Relaxed structures from a DFT study of an O vacancy holding one H in amorphous In-Ga-Zn oxide (In:Ga:Zn = 2:3:1)

They can include metastable forms and reference structures, such as a clean host or a free molecule. Learned potentials proposed many of the starting structures, and made any amorphous part.

A periodic cell (Ga36HIn24O101Zn12, charge +1), relaxed in r2SCAN:
174
Lattice="12.983 0 0 0 12.983 0 0 0 12.983" pbc="T T T"
O 2.944 11.754 0.046
Ga 8.954 4.441 0.107
Ga 4.839 12.162 0.176
In 1.811 10 0.306
O 6.665 12.274 0.296
Ga 9.864 8.947 0.442
O 5.411 9.988 0.549
O 0.427 11.919 0.696
In 7.55 1.059 0.81
Zn 1.86 3.531 0.927
Ga 11.996 5.336 0.887
Ga 6.175 6.212 0.886
Ga 4.912 3.238 0.956
O 12.687 7.051 1.027
Zn 7.301 10.556 0.961
O 1.407 1.659 1.165
O 11.642 1.906 1.389
O 8.766 3.09 1.365
O 11.271 9.577 1.444
O 4.282 0.32 1.57
O 3.059 8.844 1.609
O 5.75 4.701 1.838
O 8.896 8.144 1.756
In 2.206 12.822 1.813
In 2.143 6.928 1.874
O 9.141 0.279 1.963
Ga 4.843 8.895 1.988
Zn 12.07 11.281 1.954
Ga 10.042 1.892 2.122
O 6.124 7.562 2.066
O 1.743 4.917 2.232
O 0.641 9.79 2.202
Ga 12.301 8.3 2.388
Ga 0.069 1.737 2.473
O 4.083 2.848 2.572
O 6.71 1.74 2.7
O 11.715 4.956 2.678
O 7.821 10.689 2.841
H 11.089 12.229 2.826
Ga 5.032 1.133 3.038
O 0.59 0.201 3.331
Ga 9.295 11.892 3.26
In 7.696 3.434 3.359
O 8.373 5.383 3.408
O 3.606 6.605 3.354
O 0.685 7.386 3.425
Ga 9.307 8.922 3.365
O 2.792 11.517 3.412
Ga 0.418 4.768 3.477
In 4.521 4.74 3.642
Zn 7.102 6.866 3.608
O 0.567 2.96 3.738
O 10.965 7.905 3.712
O 5.124 9.418 3.747
Ga 1.591 10.164 3.698
O 9.691 2.516 3.83
In 10.277 5.959 3.852
Ga 6.412 10.71 4.029
O 5.52 12.306 4.024
O 10.076 10.406 4.123
Zn 2.265 2.358 4.477
O 3.894 1.143 4.589
O 8.178 8.116 4.625
O 8.557 12.848 4.711
O 6.164 3.764 4.847
Ga 3.836 12.225 4.765
In 4.138 7.869 4.946
O 0.244 10.794 4.867
O 5.705 6.333 4.954
O 2.296 9.042 4.986
Ga 9.66 1.27 5.171
O 0.674 5.432 5.193
Ga 1.086 7.397 5.23
O 3.413 3.806 5.267
Zn 11.494 9.896 5.333
In 0.137 12.889 5.371
O 10.845 5.221 5.678
O 11.107 0.322 5.82
O 6.933 10.61 5.81
O 1.347 1.454 5.929
In 5.094 2.271 6.093
Ga 7.504 12.318 6.185
O 2.598 6.849 6.273
O 12.87 8.481 6.258
O 8.961 2.44 6.401
Ga 6.247 5.172 6.374
In 7.13 8.456 6.376
O 3.264 11.647 6.406
Ga 2.766 5.029 6.475
O 6.462 0.788 6.617
Ga 12.588 4.808 6.56
Ga 10.027 3.896 6.672
In 1.423 10.16 6.717
O 5.036 8.557 6.761
O 11.76 3.223 7.004
O 10.631 10.55 7.026
O 7.301 6.492 7.226
O 0.395 11.845 7.274
O 4.432 5.373 7.39
Ga 10.552 12.362 7.373
Ga 1.763 2.229 7.511
O 6.295 3.487 7.453
O 1.525 4.104 7.513
O 3.572 1.639 7.566
O 8.722 12.667 7.562
O 12.734 6.141 7.839
Zn 4.495 10.181 7.822
Ga 12.172 7.877 7.891
Ga 3.482 12.805 7.923
In 7.844 1.672 8.049
O 9.359 4.693 8.105
O 10.367 7.95 8.147
O 2.705 9.304 8.115
Zn 9.024 6.544 8.223
O 7.958 9.203 8.194
In 4.025 7.353 8.326
Ga 9.739 9.677 8.355
O 5.034 11.941 8.434
O 11.472 0.08 8.764
O 0.743 1.477 8.806
In 11.708 2.167 8.804
Ga 0.399 12.59 8.978
In 5.133 4.182 9.057
O 12.842 9.131 9.081
O 2.318 12.22 9.243
O 9.599 2.135 9.341
O 5.095 9.008 9.446
In 0.704 5.389 9.517
O 2.329 6.97 9.683
Ga 6.896 9.372 9.657
O 6.875 1.089 9.803
Zn 8.894 4.127 9.841
O 12.326 3.832 9.94
O 4.968 6.124 9.943
O 10.043 10.594 9.948
Ga 5.912 12.531 9.937
In 1.775 8.965 9.979
O 4.428 2.627 10.235
O 6.915 4.183 10.251
O 9.048 6.237 10.297
O 7.058 11.106 10.275
O 2.278 4.443 10.484
O 0.043 11.817 10.698
O 12.328 6.509 10.771
In 11.851 9.96 10.797
In 6.953 6.232 10.921
Zn 3.041 11.71 10.933
Zn 6.258 2.438 11.05
Ga 9.848 1.776 11.169
Ga 2.918 2.865 11.188
O 7.031 8.337 11.172
Ga 10.553 6.634 11.292
In 8.755 11.609 11.308
O 4.714 12.583 11.317
O 11.69 1.614 11.442
O 3.154 9.71 11.385
O 1.359 1.967 11.505
Ga 12.818 3.132 11.533
In 3.39 5.925 11.456
O 9.327 3.457 11.62
O 10.62 8.414 11.82
In 5.02 8.841 11.752
O 0.55 9.217 11.809
O 8.898 0.526 12.033
In 0.198 0.322 12.218
Zn 0.347 7.292 12.191
O 5.054 6.82 12.504
O 2.143 6.878 12.747
O 3.515 3.772 12.788
O 6.14 2.355 12.926
O 7.574 5.623 12.857
O 10.418 5.617 12.945
O 8.922 10.447 12.946
O 0.129 4.192 12.972

A periodic cell (Ga36HIn24O101Zn12, charge +1), relaxed in HSE06:
174
Lattice="12.983 0 0 0 12.983 0 0 0 12.983" pbc="T T T"
O 0.115 4.197 0.006
O 2.954 11.734 0.046
Ga 8.946 4.441 0.108
Ga 4.821 12.207 0.177
In 1.857 9.975 0.299
O 6.63 12.273 0.339
Ga 9.881 8.994 0.461
O 5.436 9.936 0.543
O 0.423 11.976 0.646
In 7.534 1.05 0.812
Zn 1.865 3.554 0.948
Ga 11.985 5.337 0.907
Ga 6.162 6.198 0.879
Ga 4.909 3.226 0.963
O 12.657 7.055 1.043
Zn 7.305 10.552 0.959
O 1.445 1.698 1.251
O 11.622 1.978 1.42
O 8.748 3.106 1.371
O 11.28 9.614 1.474
O 4.243 0.341 1.57
O 3.079 8.824 1.608
O 8.881 8.204 1.747
O 5.745 4.691 1.828
In 2.172 12.82 1.787
In 2.142 6.926 1.9
O 9.12 0.303 1.958
Ga 4.863 8.869 1.984
Zn 12.113 11.332 1.96
Ga 10.019 1.907 2.127
O 6.123 7.524 2.076
O 0.674 9.841 2.151
O 1.684 4.936 2.253
Ga 12.295 8.323 2.384
Ga 0.052 1.729 2.474
O 4.084 2.864 2.585
O 6.689 1.754 2.682
O 11.698 4.949 2.691
O 7.81 10.714 2.843
H 11.019 12.228 2.814
Ga 5.021 1.135 3.031
O 0.464 0.133 3.275
Ga 9.291 11.889 3.253
In 7.689 3.433 3.353
O 8.383 5.373 3.434
O 3.614 6.587 3.351
O 0.716 7.511 3.417
Ga 9.309 8.909 3.377
O 2.745 11.563 3.425
Ga 0.382 4.709 3.493
In 4.543 4.737 3.648
Zn 7.108 6.853 3.622
O 10.95 7.87 3.689
O 5.132 9.401 3.74
Ga 1.599 10.148 3.677
O 9.656 2.513 3.838
O 0.559 2.921 3.774
In 10.283 5.933 3.884
Ga 6.403 10.708 4.024
O 5.5 12.296 4.005
O 10.062 10.392 4.133
Zn 2.294 2.372 4.481
O 3.924 1.153 4.599
O 8.155 8.131 4.63
O 8.567 12.846 4.712
O 6.176 3.754 4.84
O 0.246 10.769 4.847
Ga 3.829 12.236 4.759
In 4.136 7.857 4.938
O 5.692 6.313 4.956
O 2.324 9.065 4.986
Ga 9.661 1.268 5.173
O 0.599 5.47 5.161
Ga 1.077 7.397 5.216
O 3.432 3.82 5.271
Zn 11.492 9.913 5.336
In 0.13 12.865 5.332
O 10.842 5.201 5.703
O 11.113 0.315 5.803
O 6.916 10.621 5.809
O 1.377 1.39 5.897
In 5.119 2.272 6.097
O 2.587 6.834 6.222
Ga 7.51 12.319 6.175
O 12.89 8.476 6.268
O 8.995 2.418 6.437
Ga 6.247 5.184 6.376
In 7.126 8.467 6.379
O 3.296 11.642 6.406
Ga 2.79 5.034 6.485
O 6.492 0.802 6.623
Ga 12.613 4.8 6.579
Ga 10.04 3.886 6.708
In 1.449 10.15 6.688
O 5.037 8.541 6.752
O 11.771 3.228 7.04
O 10.646 10.552 7.036
O 7.308 6.504 7.21
O 0.416 11.822 7.237
O 6.263 3.529 7.437
O 1.516 4.081 7.447
O 4.413 5.412 7.422
Ga 10.563 12.364 7.355
O 3.574 1.633 7.545
Ga 1.763 2.207 7.467
O 8.733 12.647 7.554
Zn 4.492 10.184 7.794
O 12.751 6.128 7.866
Ga 12.184 7.864 7.884
Ga 3.494 12.806 7.917
In 7.886 1.626 8.062
O 9.353 4.69 8.122
O 10.38 7.948 8.13
O 2.702 9.299 8.112
Zn 9.028 6.542 8.225
O 7.968 9.206 8.189
In 4.045 7.371 8.35
Ga 9.75 9.669 8.348
O 5.036 11.941 8.446
O 11.495 0.089 8.729
O 0.759 1.466 8.78
In 11.729 2.163 8.821
Ga 0.413 12.575 8.927
In 5.145 4.21 9.059
O 12.85 9.086 9.1
O 2.329 12.222 9.233
O 9.616 2.123 9.352
O 5.105 9.021 9.431
In 0.668 5.403 9.571
Ga 6.898 9.384 9.645
O 2.342 6.976 9.694
O 6.855 1.105 9.784
Zn 8.894 4.13 9.858
O 10.064 10.57 9.947
Ga 5.925 12.531 9.935
O 12.344 3.806 9.971
O 4.972 6.132 9.961
In 1.786 8.96 9.972
O 4.403 2.681 10.23
O 6.913 4.197 10.252
O 9.051 6.25 10.313
O 7.082 11.115 10.265
O 2.242 4.469 10.523
O 0.033 11.782 10.632
O 12.316 6.507 10.813
In 11.866 9.923 10.786
In 6.959 6.235 10.926
Zn 3.082 11.682 10.907
Zn 6.23 2.45 11.042
O 7.022 8.332 11.144
Ga 9.84 1.769 11.177
Ga 2.899 2.889 11.199
Ga 10.541 6.645 11.327
In 8.787 11.595 11.285
O 4.726 12.59 11.313
O 3.176 9.692 11.37
O 11.682 1.598 11.454
O 1.354 1.958 11.537
In 3.38 5.945 11.46
Ga 12.808 3.116 11.576
O 9.33 3.449 11.631
O 10.638 8.427 11.848
In 5.039 8.833 11.755
O 0.579 9.225 11.805
O 8.875 0.509 12.002
In 0.191 0.274 12.109
Zn 0.347 7.308 12.224
O 5.047 6.824 12.503
O 3.511 3.763 12.798
O 7.564 5.619 12.85
O 2.139 6.859 12.777
O 6.123 2.334 12.921
O 8.927 10.469 12.933
O 10.408 5.611 12.959
